Relaxed point defects in BaCuScSe3 (Cmcm)

Each is one defect in a periodic cell, named by the atoms that it adds and removes. Nearby atoms may have rearranged, and its site needn't be the most stable one. Unless it was free, the lattice is the bulk crystal's, which may come from another functional.

Se in place of one Cu atom (Ba10Cu9Sc10Se31, charge +3), relaxed in r2SCAN:
60
Lattice="0 0 10.2473 -10.152 -6.9641 0 10.152 -6.9641 0" pbc="T T T"
Sc 0.004 -0.005 -0.001
Se -4.046 -8.769 0.51
Se 4.058 -8.769 0.503
Se -2.026 -1.798 0.534
Se 2.033 -1.801 0.538
Se 0.02 -8.775 0.584
Se 2.23 -6.064 2.549
Se 0.001 -13.048 2.56
Ba -2.083 -10.601 2.552
Ba 2.085 -10.601 2.569
Cu -4.124 -7.52 2.563
Cu 4.126 -7.52 2.559
Cu -8.1 -7.421 2.561
Cu 8.1 -7.42 2.56
Se 0.004 -7.277 2.552
Se -6.055 -6.085 2.568
Se -2.226 -6.068 2.575
Se 6.054 -6.083 2.551
Ba -4.086 -3.421 2.556
Ba -0.002 -3.436 2.562
Ba 4.09 -3.416 2.565
Se -0.018 -8.761 4.526
Se -4.054 -8.769 4.618
Se 4.048 -8.768 4.611
Se -2.033 -1.8 4.583
Se 2.028 -1.798 4.589
Sc -6.132 -6.977 5.141
Sc 6.131 -6.977 5.128
Sc -0.004 -0.004 5.12
Sc 2.173 -6.897 5.246
Sc -2.179 -6.906 5.253
Se -2.024 -12.122 5.646
Se 0.004 -5.22 5.625
Se 2.021 -12.124 5.654
Se -4.074 -5.154 5.68
Se 4.075 -5.154 5.672
Ba -0.003 -10.564 7.684
Ba -4.068 -10.427 7.682
Ba 4.078 -10.427 7.687
Se -6.077 -7.854 7.691
Se -1.99 -7.923 7.688
Se 1.992 -7.923 7.678
Se 6.079 -7.853 7.676
Cu -8.09 -6.494 7.689
Cu -4.003 -6.507 7.686
Cu 0.001 -6.482 7.687
Cu 4.005 -6.507 7.681
Cu 8.09 -6.494 7.679
Ba -2.016 -3.395 7.688
Ba 2.015 -3.395 7.683
Se 0.001 -0.861 7.683
Se -2.02 -12.124 9.714
Se 2.026 -12.123 9.722
Se -4.073 -5.156 9.697
Se -0.002 -5.224 9.748
Se 4.076 -5.155 9.688
Sc -2.172 -6.901 10.121
Sc 2.181 -6.908 10.114
Sc -6.13 -6.979 10.238
Sc 6.135 -6.977 10.226

Se in place of one Cu atom (Ba10Cu9Sc10Se31, charge +1), loosely relaxed in r2SCAN:
60
Lattice="0 0 10.2473 -10.152 -6.9641 0 10.152 -6.9641 0" pbc="T T T"
Sc 6.124 -6.982 0.008
Sc 10.128 -6.976 0.002
Sc -2.135 -6.869 0.008
Se -0.123 -8.811 0.414
Se -4.073 -8.736 0.512
Se 4.032 -8.74 0.542
Se -2.044 -1.816 0.537
Se 1.996 -1.805 0.527
Ba 4.094 -3.373 2.544
Se -0.04 -13.038 2.559
Ba 2.092 -10.667 2.559
Ba -2.075 -10.514 2.559
Se 0.607 -7.85 2.583
Cu 8.1 -7.451 2.56
Cu -8.174 -7.443 2.557
Cu -4.051 -7.434 2.561
Cu 4.189 -7.419 2.564
Se -6.107 -6.127 2.558
Se -2.139 -6.003 2.561
Se 6.124 -6.027 2.557
Se 2.257 -5.924 2.558
Ba -4.092 -3.516 2.562
Ba -0.034 -3.549 2.563
Se -4.086 -8.739 4.607
Se 4.026 -8.74 4.582
Se -2.049 -1.815 4.582
Se 1.997 -1.807 4.585
Se -0.159 -8.815 4.726
Sc -6.144 -6.977 5.128
Sc 6.122 -6.98 5.111
Sc 10.129 -6.978 5.113
Sc -2.154 -6.874 5.118
Sc 2.155 -6.875 5.223
Se 0.016 -5.184 5.639
Se -2.039 -12.131 5.655
Se 2.012 -12.139 5.661
Se -4.12 -5.141 5.674
Se 4.085 -5.135 5.681
Ba -0.017 -10.511 7.685
Ba -4.026 -10.391 7.682
Ba 4.044 -10.399 7.687
Se -6.095 -7.875 7.683
Se 2.019 -7.875 7.684
Se 6.084 -7.866 7.683
Se -2.019 -7.845 7.682
Cu -8.11 -6.515 7.683
Cu -4.046 -6.494 7.684
Cu 0.01 -6.471 7.685
Cu 4.038 -6.489 7.683
Cu 8.092 -6.492 7.683
Ba -2.027 -3.425 7.683
Ba 2.009 -3.402 7.679
Se -0.017 -0.883 7.681
Se -2.039 -12.128 9.711
Se 2.013 -12.141 9.706
Se 0.016 -5.181 9.73
Se -4.114 -5.141 9.695
Se 4.082 -5.136 9.685
Sc 2.153 -6.884 10.149
Sc -6.139 -6.972 10.234

Se in place of one Cu atom (Ba10Cu9Sc10Se31, charge +2, atomic moments summing to 0.7 μB), loosely relaxed in r2SCAN:
60
Lattice="0 0 10.2473 -10.152 -6.9641 0 10.152 -6.9641 0" pbc="T T T"
Sc -6.141 -6.962 0.002
Se -4.049 -8.746 0.525
Se 4.061 -8.748 0.517
Se -2.018 -1.793 0.523
Se 2.026 -1.794 0.528
Se 0.019 -8.787 0.562
Se -0.008 -7.063 2.271
Cu -8.123 -7.421 2.549
Cu 8.125 -7.42 2.546
Ba 0.001 -3.469 2.537
Ba -4.087 -3.432 2.54
Ba 4.09 -3.434 2.541
Se 0 -13.029 2.551
Ba -2.029 -10.526 2.619
Ba 2.033 -10.527 2.632
Cu -4.203 -7.518 2.583
Cu 4.201 -7.519 2.579
Se -6.099 -6.056 2.572
Se -2.283 -6.07 2.635
Se 2.279 -6.07 2.603
Se 6.099 -6.057 2.558
Se -4.07 -8.795 4.622
Se 4.063 -8.795 4.615
Se -2.03 -1.815 4.561
Se 2.026 -1.816 4.564
Se -0.008 -8.856 4.699
Sc -6.11 -6.985 5.142
Sc 6.104 -6.987 5.132
Sc -0.002 -0.024 5.101
Sc 2.059 -7.009 5.241
Sc -2.071 -7.017 5.252
Se 0.001 -5.233 5.633
Se -2.04 -12.165 5.652
Se 2.036 -12.164 5.657
Se -4.045 -5.202 5.669
Se 4.046 -5.201 5.661
Ba 0.006 -10.521 7.615
Ba -2.011 -3.397 7.643
Ba 2.018 -3.396 7.64
Ba -4.072 -10.436 7.666
Ba 4.062 -10.434 7.667
Se -6.08 -7.863 7.7
Se -2.018 -7.915 7.744
Se 2.02 -7.916 7.732
Se 6.083 -7.865 7.688
Cu -8.099 -6.502 7.708
Cu -4.017 -6.506 7.696
Cu 0.002 -6.513 7.686
Cu 4.019 -6.506 7.687
Cu 8.099 -6.504 7.7
Se 0.001 -0.878 7.674
Se -2.012 -12.101 9.708
Se 2.019 -12.1 9.715
Se 0.001 -5.163 9.686
Se -4.082 -5.137 9.696
Se 4.088 -5.135 9.686
Sc 0.006 -13.91 10.229
Sc 6.149 -6.958 10.237
Sc -2.164 -6.872 10.162
Sc 2.183 -6.879 10.152

Se in place of one Sc atom (Ba10Cu10Sc9Se31, charge +1), loosely relaxed in r2SCAN:
60
Lattice="0 0 10.2473 -10.152 -6.9641 0 10.152 -6.9641 0" pbc="T T T"
Se -4.07 -8.778 0.523
Se -0.001 -8.763 0.529
Se 4.064 -8.781 0.528
Se -1.982 -1.742 0.522
Se 1.977 -1.742 0.523
Se -0.012 -13.059 2.506
Ba -2.031 -10.478 2.543
Ba 2.012 -10.482 2.548
Cu -4.054 -7.434 2.536
Cu 0.001 -7.418 2.546
Cu 4.05 -7.434 2.54
Se -6.091 -6.068 2.547
Se -2.035 -6.061 2.55
Se 6.075 -6.061 2.549
Cu -8.085 -7.451 2.617
Cu 8.057 -7.454 2.608
Se 2.028 -6.057 2.55
Ba -4.052 -3.536 2.598
Ba -0.012 -3.527 2.585
Ba 4.056 -3.523 2.6
Se -4.063 -8.758 4.568
Se -0.004 -8.762 4.565
Se 4.054 -8.758 4.57
Se -2.025 -1.803 4.618
Se 2.01 -1.801 4.625
Sc -6.083 -6.961 5.113
Sc -2.025 -6.963 5.115
Sc 2.014 -6.963 5.114
Sc 6.079 -6.962 5.113
Sc 10.144 -6.962 5.109
Se -2.017 -12.119 5.607
Se 2.014 -12.125 5.608
Se -4.059 -5.166 5.661
Se -0.003 -5.163 5.666
Se 4.056 -5.169 5.661
Ba -4.052 -10.401 7.633
Ba -0.005 -10.398 7.648
Ba 4.06 -10.394 7.636
Cu -8.058 -6.47 7.621
Cu 8.081 -6.473 7.611
Se -6.081 -7.866 7.677
Se -2.036 -7.865 7.68
Se 2.028 -7.864 7.68
Se 6.085 -7.857 7.678
Cu -4.055 -6.49 7.691
Cu -0.003 -6.507 7.685
Cu 4.053 -6.493 7.692
Ba -2.027 -3.443 7.682
Ba 2.019 -3.448 7.689
Se 0.005 -0.864 7.724
Se -1.984 -12.18 9.705
Se 1.974 -12.184 9.707
Se -0.006 -5.163 9.703
Se -4.07 -5.144 9.704
Se 4.062 -5.147 9.706
Sc -6.041 -6.962 10.23
Sc -2.02 -6.963 10.237
Sc 2.01 -6.963 10.24
Sc 6.031 -6.961 10.24
Se 10.146 -6.966 10.236

Se in place of one Sc atom (Ba10Cu10Sc9Se31, charge -1), loosely relaxed in r2SCAN:
60
Lattice="0 0 10.2473 -10.152 -6.9641 0 10.152 -6.9641 0" pbc="T T T"
Sc -2.027 -6.997 0.045
Sc 2.015 -6.994 0.047
Sc -6.035 -7.079 0.055
Sc 6.024 -7.088 0.056
Se -2.239 -1.888 0.547
Se 2.226 -1.883 0.546
Se -3.98 -8.808 0.579
Se -0.001 -8.813 0.568
Se 3.975 -8.807 0.579
Ba -0.011 -3.365 2.384
Se -0.004 -13.064 2.453
Cu -8.116 -7.442 2.516
Cu 8.11 -7.445 2.514
Ba -2 -10.563 2.622
Ba 1.995 -10.562 2.62
Cu 0 -7.459 2.573
Cu -4.003 -7.427 2.567
Cu 3.999 -7.422 2.566
Se -6.067 -6.089 2.591
Se 6.06 -6.095 2.586
Se -1.993 -6.04 2.588
Se 1.985 -6.034 2.587
Ba -4.072 -3.54 2.595
Ba 4.074 -3.536 2.599
Se -4.038 -8.755 4.592
Se -0.005 -8.763 4.609
Se 4.03 -8.751 4.59
Se -2.031 -1.793 4.576
Se 2.022 -1.789 4.578
Sc -0.006 -13.875 4.904
Sc -6.098 -6.98 5.119
Sc 6.095 -6.98 5.116
Sc -2.012 -6.94 5.149
Sc 2.002 -6.942 5.149
Se -2.042 -12.144 5.704
Se 2.036 -12.144 5.702
Se -4.043 -5.171 5.684
Se 4.038 -5.175 5.682
Se -0.003 -5.135 5.694
Se -0.002 -0.96 7.465
Ba -4.099 -10.389 7.61
Ba 4.107 -10.393 7.606
Ba -0.013 -10.35 7.68
Se -6.094 -7.885 7.68
Se -2.035 -7.874 7.702
Se 2.032 -7.872 7.702
Se 6.089 -7.883 7.677
Cu -4.06 -6.515 7.698
Cu -0.001 -6.508 7.68
Cu 4.058 -6.512 7.699
Cu -8.101 -6.527 7.796
Cu 8.098 -6.536 7.794
Ba -2.039 -3.467 7.789
Ba 2.031 -3.468 7.789
Se -0.014 -13.094 9.271
Se -2.4 -12.018 9.724
Se 2.385 -12.011 9.729
Se -4.027 -5.22 9.728
Se -0.004 -5.198 9.723
Se 4.025 -5.22 9.731

Se in place of one Sc atom (Ba10Cu10Sc9Se31, charge -3), loosely relaxed in r2SCAN:
60
Lattice="0 0 10.2473 -10.152 -6.9641 0 10.152 -6.9641 0" pbc="T T T"
Sc -2.018 -6.952 0.027
Sc 2.109 -7.004 0.026
Se 2.241 -1.896 0.532
Se 0.023 -8.756 0.602
Se 4.067 -8.753 0.558
Se -4.025 -8.659 0.591
Se -2.259 -2.056 0.606
Ba 0.037 -3.356 2.366
Ba 2.017 -10.595 2.474
Cu -8.093 -7.453 2.495
Cu 8.104 -7.499 2.507
Ba 4.14 -3.528 2.491
Se 0.001 -13.112 2.58
Cu -3.975 -7.357 2.601
Cu 0.027 -7.434 2.618
Cu 4.004 -7.433 2.571
Se -6.07 -6.076 2.582
Se 6.106 -6.105 2.577
Se -1.959 -6.004 2.595
Se 2.027 -6.016 2.576
Ba -4.121 -3.55 2.605
Ba -1.966 -10.524 2.834
Se 2.125 -1.844 4.533
Se 0.05 -8.767 4.631
Se 4.031 -8.789 4.577
Se -4.032 -8.733 4.58
Se -2.036 -1.86 4.562
Sc -6.113 -6.965 5.125
Sc 2.042 -6.98 5.131
Sc 6.135 -7.04 5.088
Sc 0.071 -0.056 5.065
Sc -1.973 -6.933 5.159
Se 4.062 -5.215 5.627
Se -2.014 -12.154 5.699
Se 2.05 -12.14 5.674
Se -4.02 -5.179 5.689
Se 0.036 -5.159 5.676
Ba -4.153 -10.382 7.466
Cu 8.147 -6.77 7.452
Se 0.116 -1.077 7.512
Ba 4.093 -10.444 7.685
Se -6.051 -7.868 7.662
Se -1.983 -7.925 7.694
Se 2.004 -7.941 7.69
Se 6.055 -7.906 7.659
Cu -8.105 -6.545 7.707
Cu -3.981 -6.538 7.695
Cu 0.007 -6.518 7.671
Cu 3.987 -6.543 7.652
Ba 2.093 -3.477 7.746
Ba -1.991 -3.428 7.745
Ba -0.026 -10.584 7.916
Se 8.891 -6.146 9.585
Se 2.25 -12.063 9.656
Se -4.003 -5.196 9.692
Se 0.037 -5.199 9.699
Se 4.081 -5.229 9.671
Se -2.588 -11.226 10.076
Sc -6.147 -6.96 10.239
Sc 6.385 -6.891 10.196

Se in place of one Sc atom (Ba10Cu10Sc9Se31, charge -2, atomic moments summing to 0.8 μB), loosely relaxed in r2SCAN:
60
Lattice="0 0 10.2473 -10.152 -6.9641 0 10.152 -6.9641 0" pbc="T T T"
Sc -2.016 -6.967 0.022
Sc 2.104 -6.998 0.027
Se 2.217 -1.884 0.545
Se 0.032 -8.762 0.599
Se -4.013 -8.706 0.572
Se 4.094 -8.741 0.553
Se -2.258 -2.084 0.622
Ba 0.027 -3.403 2.393
Se -0.019 -13.072 2.525
Ba 2.042 -10.569 2.481
Cu 8.1 -7.502 2.51
Cu -8.161 -7.444 2.499
Ba 4.122 -3.519 2.506
Cu -3.988 -7.376 2.574
Cu 0.035 -7.438 2.62
Cu 4.049 -7.426 2.571
Se -6.084 -6.096 2.574
Se 6.121 -6.074 2.58
Se -1.965 -6.031 2.591
Se 2.041 -6.034 2.579
Ba -4.116 -3.574 2.616
Ba -1.98 -10.477 2.798
Se 2.088 -1.82 4.541
Se 0.047 -8.771 4.636
Se 4.043 -8.778 4.581
Se -4.041 -8.724 4.572
Se -2.038 -1.834 4.567
Sc -10.086 -6.988 5
Sc 2.036 -6.977 5.136
Sc 6.102 -7.03 5.078
Sc -6.102 -6.946 5.126
Sc -1.969 -6.933 5.16
Se 4.049 -5.205 5.63
Se -2.011 -12.152 5.713
Se 2.05 -12.129 5.659
Se -4.02 -5.179 5.693
Se 0.034 -5.151 5.684
Ba -4.163 -10.353 7.437
Cu 8.22 -6.787 7.466
Se 0.136 -1.024 7.489
Ba 4.113 -10.43 7.688
Se -6.074 -7.869 7.657
Se -1.991 -7.923 7.691
Se 2.021 -7.927 7.696
Se 6.083 -7.877 7.665
Cu -8.102 -6.523 7.712
Cu -4.007 -6.543 7.701
Cu 0.006 -6.526 7.672
Cu 4.019 -6.53 7.66
Ba 2.085 -3.489 7.786
Ba -2.001 -3.448 7.758
Ba 0.001 -10.561 7.912
Se 2.263 -12.06 9.658
Se 8.907 -6.239 9.653
Se -4.004 -5.211 9.703
Se 0.031 -5.207 9.705
Se 4.076 -5.224 9.686
Se -2.559 -11.299 9.998
Sc -6.137 -6.973 10.237
Sc 6.312 -6.932 10.237

Ba in place of one Se atom (Ba11Cu10Sc10Se29, charge +2), loosely relaxed in r2SCAN:
60
Lattice="0 0 10.2473 -10.152 -6.9641 0 10.152 -6.9641 0" pbc="T T T"
Sc -6.063 -6.973 0.044
Sc 6.067 -6.972 0.044
Sc -2.125 -6.688 0.123
Sc 2.129 -6.69 0.124
Se -3.943 -8.721 0.596
Se 3.944 -8.721 0.594
Se -2.04 -1.754 0.551
Se 2.043 -1.754 0.551
Cu 0.001 -7.521 2.001
Se 0 -12.964 2.552
Cu -8.132 -7.396 2.582
Cu -4.004 -7.423 2.634
Cu 4.008 -7.424 2.632
Cu 8.13 -7.395 2.582
Se -6.048 -6.093 2.591
Se 6.048 -6.089 2.59
Ba -4.062 -3.494 2.584
Ba 0.002 -3.49 2.571
Ba 4.058 -3.491 2.582
Se -2.003 -6.017 2.661
Se 2.007 -6.017 2.661
Ba -2.163 -10.526 2.769
Ba 2.164 -10.526 2.77
Se -0.001 -8.608 4.309
Se -2.045 -1.809 4.586
Se 2.044 -1.808 4.587
Se -4.025 -8.762 4.665
Se 4.025 -8.764 4.663
Sc -6.009 -7.01 5.147
Sc 6.01 -7.013 5.147
Sc 0.001 -0.108 5.065
Sc -2.017 -6.903 5.195
Sc 2.017 -6.905 5.194
Se -2.144 -12.237 5.601
Se 2.144 -12.235 5.606
Se -4.027 -5.179 5.737
Se 0.002 -5.162 5.745
Se 4.028 -5.181 5.735
Ba -0.003 -10.46 6.767
Ba -4.065 -10.4 7.705
Ba 4.064 -10.4 7.703
Se -6.066 -7.831 7.737
Se 6.064 -7.834 7.736
Cu -8.115 -6.468 7.71
Cu 8.106 -6.468 7.705
Ba -2.023 -3.378 7.709
Ba 2.024 -3.375 7.71
Se -0.002 -0.838 7.671
Se -1.956 -7.92 7.843
Se 1.954 -7.926 7.84
Cu -3.99 -6.504 7.761
Cu 0 -6.483 7.776
Cu 3.985 -6.508 7.759
Se -2.025 -12.086 9.712
Se 2.022 -12.085 9.718
Se -4.104 -5.078 9.733
Se 0.002 -5.066 9.748
Se 4.105 -5.082 9.729
Ba 0.003 -9.631 9.938
Sc 0.001 -0.002 10.236

Ba in place of one Se atom (Ba11Cu10Sc10Se29, charge +4), loosely relaxed in r2SCAN:
60
Lattice="0 0 10.2473 -10.152 -6.9641 0 10.152 -6.9641 0" pbc="T T T"
Ba 0.015 -9.188 0.029
Sc -2.432 -6.596 0.008
Sc 2.431 -6.587 0.001
Se -2.029 -1.769 0.506
Se 2.029 -1.771 0.505
Se -3.841 -8.754 0.569
Se 3.829 -8.751 0.565
Ba 0.005 -3.465 2.515
Se -0.001 -13.027 2.552
Cu -3.985 -7.506 2.614
Cu 3.984 -7.507 2.612
Cu -8.119 -7.436 2.553
Cu 8.117 -7.435 2.556
Se -6.015 -6.171 2.564
Se 6.014 -6.17 2.56
Se -2.082 -6.009 2.566
Se 2.079 -6.009 2.565
Ba -4.09 -3.444 2.562
Ba 4.079 -3.444 2.564
Ba -2.224 -10.72 2.842
Ba 2.229 -10.723 2.85
Cu 0 -6.961 2.944
Se -0.002 -8.808 4.337
Se -2.043 -1.839 4.57
Se 2.043 -1.836 4.569
Se -4.034 -8.784 4.652
Se 4.032 -8.787 4.65
Sc -6.041 -7.034 5.142
Sc 6.045 -7.038 5.142
Sc 0.001 -0.134 5.063
Sc -2.079 -6.948 5.192
Sc 2.082 -6.949 5.186
Se -2.108 -12.267 5.633
Se 2.11 -12.266 5.638
Se 0.002 -5.207 5.633
Se -4.038 -5.198 5.688
Se 4.045 -5.201 5.684
Ba 0.001 -10.556 7.019
Ba -4.027 -10.359 7.608
Ba 4.025 -10.362 7.606
Cu 0.002 -6.494 7.618
Ba 2.015 -3.396 7.645
Se -6.092 -7.843 7.74
Se 6.092 -7.846 7.739
Cu -4.046 -6.487 7.717
Cu 4.046 -6.487 7.714
Ba -2.013 -3.403 7.656
Se -0.002 -0.844 7.676
Se -1.979 -7.886 7.836
Se 1.982 -7.888 7.831
Cu -8.107 -6.467 7.764
Cu 8.1 -6.466 7.76
Se -1.926 -11.967 9.701
Se 1.923 -11.967 9.704
Se -4.262 -4.993 9.666
Se 4.263 -4.989 9.66
Se -0.001 -5.411 9.818
Sc 0.001 -13.901 10.218
Sc -6.221 -6.918 10.244
Sc 6.223 -6.909 10.24

Ba in place of one Se atom (Ba11Cu10Sc10Se29, charge +3, atomic moments summing to 0.4 μB), loosely relaxed in r2SCAN:
60
Lattice="0 0 10.2473 -10.152 -6.9641 0 10.152 -6.9641 0" pbc="T T T"
Sc -6.119 -6.967 0.032
Sc 6.122 -6.963 0.032
Sc -2.261 -6.63 0.066
Sc 2.261 -6.63 0.066
Se -2.034 -1.757 0.539
Se 2.037 -1.758 0.537
Se -3.913 -8.725 0.582
Se 3.914 -8.723 0.58
Cu 0.003 -7.356 2.291
Se 0 -12.983 2.552
Cu -3.995 -7.459 2.627
Cu 3.998 -7.459 2.624
Cu -8.123 -7.406 2.572
Cu 8.12 -7.404 2.573
Se -6.027 -6.12 2.582
Se 6.028 -6.116 2.582
Se -2.015 -6.032 2.622
Se 2.017 -6.031 2.623
Ba -4.066 -3.475 2.579
Ba 0.002 -3.482 2.562
Ba 4.063 -3.474 2.579
Ba -2.196 -10.61 2.806
Ba 2.198 -10.611 2.811
Se -0.001 -8.69 4.33
Se -2.046 -1.819 4.579
Se 2.046 -1.817 4.579
Se -4.022 -8.77 4.662
Se 4.022 -8.771 4.659
Sc -6.015 -7.021 5.145
Sc 6.017 -7.024 5.146
Sc 0.001 -0.12 5.064
Sc -2.025 -6.919 5.193
Sc 2.025 -6.92 5.19
Se -2.134 -12.251 5.614
Se 2.135 -12.249 5.618
Se -4.022 -5.188 5.713
Se 0.002 -5.177 5.71
Se 4.025 -5.19 5.711
Ba -0.001 -10.515 6.878
Ba -4.049 -10.38 7.661
Ba 4.048 -10.382 7.658
Se -6.076 -7.832 7.739
Se 6.072 -7.834 7.739
Cu -8.11 -6.469 7.733
Cu -4.012 -6.491 7.741
Cu 0 -6.487 7.727
Cu 4.004 -6.495 7.74
Cu 8.103 -6.469 7.73
Ba -2.011 -3.379 7.686
Ba 2.012 -3.377 7.684
Se -0.002 -0.836 7.675
Se -1.965 -7.904 7.849
Se 1.963 -7.91 7.848
Se -1.984 -12.03 9.703
Se 1.982 -12.031 9.706
Se -4.165 -5.041 9.707
Se 4.166 -5.043 9.705
Se 0 -5.164 9.77
Ba 0.005 -9.495 10.072
Sc 0.001 -13.911 10.229

Ba in place of one Cu atom (Ba11Cu9Sc10Se30, charge +1), loosely relaxed in r2SCAN:
60
Lattice="0 0 10.2473 -10.152 -6.9641 0 10.152 -6.9641 0" pbc="T T T"
Se 0.001 -9.003 0.257
Se -4.031 -8.756 0.509
Se 4.038 -8.754 0.511
Se -2.028 -1.822 0.523
Se 2.03 -1.823 0.522
Se 0 -13.088 2.56
Ba -2.025 -10.6 2.558
Ba 2.027 -10.603 2.563
Cu -8.115 -7.457 2.56
Cu -4.082 -7.481 2.558
Cu 4.084 -7.48 2.562
Cu 8.114 -7.458 2.56
Ba 0.003 -7.245 2.56
Se -6.111 -6.103 2.561
Se 6.111 -6.102 2.559
Se -2.44 -5.776 2.56
Se 2.445 -5.771 2.562
Ba 0.001 -3.41 2.56
Ba -4.181 -3.319 2.564
Ba 4.181 -3.317 2.557
Se -4.037 -8.754 4.611
Se 4.033 -8.756 4.611
Se -2.03 -1.823 4.598
Se 2.029 -1.821 4.598
Se 0.001 -9.004 4.862
Sc -6.142 -6.977 5.136
Sc 6.142 -6.977 5.133
Sc 0 -0.023 5.134
Sc -2.218 -6.908 5.23
Sc 2.214 -6.908 5.23
Se 0.001 -5.244 5.583
Se -2.033 -12.172 5.664
Se 2.037 -12.172 5.667
Se -4.132 -5.133 5.695
Se 4.135 -5.135 5.692
Ba 0.003 -10.514 7.684
Ba -4.018 -10.407 7.681
Ba 4.018 -10.407 7.688
Se -6.076 -7.907 7.685
Se 6.078 -7.907 7.682
Se -2.029 -7.846 7.683
Se 2.031 -7.846 7.684
Cu -8.092 -6.542 7.686
Cu -4.055 -6.486 7.685
Cu 0.001 -6.462 7.684
Cu 4.056 -6.486 7.683
Cu 8.093 -6.543 7.682
Ba -2.026 -3.45 7.688
Ba 2.029 -3.449 7.681
Se 0.001 -0.92 7.683
Se -2.035 -12.171 9.701
Se 2.034 -12.172 9.704
Se -4.132 -5.136 9.677
Se 4.135 -5.133 9.674
Se 0.002 -5.245 9.784
Sc -2.209 -6.911 10.136
Sc 2.221 -6.907 10.136
Sc -6.14 -6.977 10.233
Sc 6.143 -6.978 10.231
Sc 0.002 -0.023 10.233

Ba in place of one Sc atom (Ba11Cu10Sc9Se30, charge -1), loosely relaxed in r2SCAN:
60
Lattice="0 0 10.2473 -10.152 -6.9641 0 10.152 -6.9641 0" pbc="T T T"
Sc -6.029 -6.966 -0.001
Sc 2.031 -6.963 0
Ba 0.002 -0.001 -0.001
Se 0.001 -8.77 0.541
Se -4.008 -8.749 0.539
Se 4.014 -8.746 0.541
Se -2.3 -1.934 0.632
Se 2.301 -1.936 0.632
Ba -2.053 -10.479 2.537
Ba 2.055 -10.478 2.533
Cu -4.052 -7.414 2.546
Cu 4.052 -7.411 2.547
Ba 0.001 -3.477 2.534
Cu -8.096 -7.437 2.6
Cu 0 -7.428 2.562
Cu 8.106 -7.429 2.602
Se -6.094 -6.059 2.571
Se 6.093 -6.06 2.567
Se -2.02 -6.048 2.564
Se 2.016 -6.046 2.565
Ba -4.113 -3.553 2.635
Ba 4.107 -3.536 2.64
Se 0.002 -12.922 2.77
Se -0.002 -8.775 4.577
Se -4.04 -8.739 4.576
Se 4.037 -8.737 4.576
Se -2.065 -1.82 4.587
Se 2.06 -1.816 4.59
Sc -6.111 -6.962 5.123
Sc -2.013 -6.961 5.121
Sc 2.008 -6.964 5.121
Sc 6.109 -6.964 5.119
Sc 10.147 -6.965 5.122
Se -2.063 -12.11 5.653
Se 2.066 -12.107 5.652
Se -4.038 -5.185 5.668
Se 0.001 -5.15 5.667
Se 4.037 -5.187 5.669
Se 0.001 -1.005 7.477
Ba -4.109 -10.371 7.6
Ba 4.123 -10.381 7.605
Cu -8.099 -6.49 7.643
Cu 8.104 -6.49 7.645
Ba -0.006 -10.453 7.707
Se -6.095 -7.868 7.674
Se -2.019 -7.876 7.678
Se 2.018 -7.876 7.679
Se 6.096 -7.863 7.672
Cu -4.055 -6.513 7.696
Cu 0 -6.495 7.681
Cu 4.054 -6.513 7.698
Ba -2.048 -3.441 7.71
Ba 2.045 -3.439 7.707
Se -2.303 -11.992 9.616
Se 2.3 -11.992 9.614
Se -4.011 -5.179 9.703
Se 0.001 -5.156 9.704
Se 4.01 -5.176 9.703
Sc -2.032 -6.964 10.244
Sc 6.029 -6.963 10.242

Cu in place of one Se atom (Ba10Cu11Sc10Se29, charge +1), loosely relaxed in r2SCAN:
60
Lattice="0 0 10.2473 -10.152 -6.9641 0 10.152 -6.9641 0" pbc="T T T"
Se -4.06 -8.753 0.531
Se 0.002 -8.752 0.538
Se 4.071 -8.748 0.535
Se -2.01 -1.769 0.537
Se 2.008 -1.765 0.544
Cu 0.005 -13.195 2.548
Ba 2.012 -10.453 2.539
Cu 8.058 -7.455 2.547
Cu -4.065 -7.412 2.547
Se -6.111 -6.032 2.544
Ba 4.07 -3.526 2.549
Ba -2.013 -10.462 2.566
Cu -8.042 -7.448 2.552
Cu 0.001 -7.401 2.554
Cu 4.069 -7.412 2.555
Se -2.035 -6.045 2.552
Se 2.037 -6.047 2.551
Se 6.119 -6.041 2.552
Ba -4.051 -3.519 2.555
Ba -0.007 -3.507 2.552
Se 0.001 -8.752 4.569
Se 4.063 -8.751 4.573
Se -4.066 -8.749 4.566
Se -2.003 -1.767 4.562
Se 2.014 -1.765 4.558
Sc 6.082 -6.956 5.113
Sc -6.083 -6.946 5.109
Sc -2.025 -6.946 5.111
Sc 2.026 -6.95 5.111
Sc -0.001 -0.018 5.217
Se -1.985 -12.137 5.635
Se 1.985 -12.13 5.625
Se 4.073 -5.155 5.649
Se -4.069 -5.153 5.654
Se 0.003 -5.15 5.654
Ba -4.041 -10.389 7.665
Ba -0.003 -10.359 7.675
Ba 4.049 -10.393 7.684
Se 6.123 -7.85 7.674
Se -6.118 -7.85 7.671
Se -2.036 -7.844 7.674
Se 2.041 -7.845 7.676
Cu -8.163 -6.474 7.666
Cu -4.077 -6.49 7.677
Cu 0.002 -6.487 7.676
Cu 4.082 -6.49 7.67
Cu 8.167 -6.474 7.68
Ba -2.043 -3.474 7.668
Ba 2.046 -3.475 7.681
Se 0.002 -0.948 7.67
Se -1.985 -12.13 9.722
Se 1.986 -12.138 9.715
Se -4.068 -5.155 9.7
Se 0 -5.151 9.7
Se 4.074 -5.157 9.697
Sc -0.002 -0.02 10.122
Sc -6.077 -6.956 10.231
Sc -2.024 -6.952 10.241
Sc 2.026 -6.947 10.239
Sc 6.089 -6.949 10.233
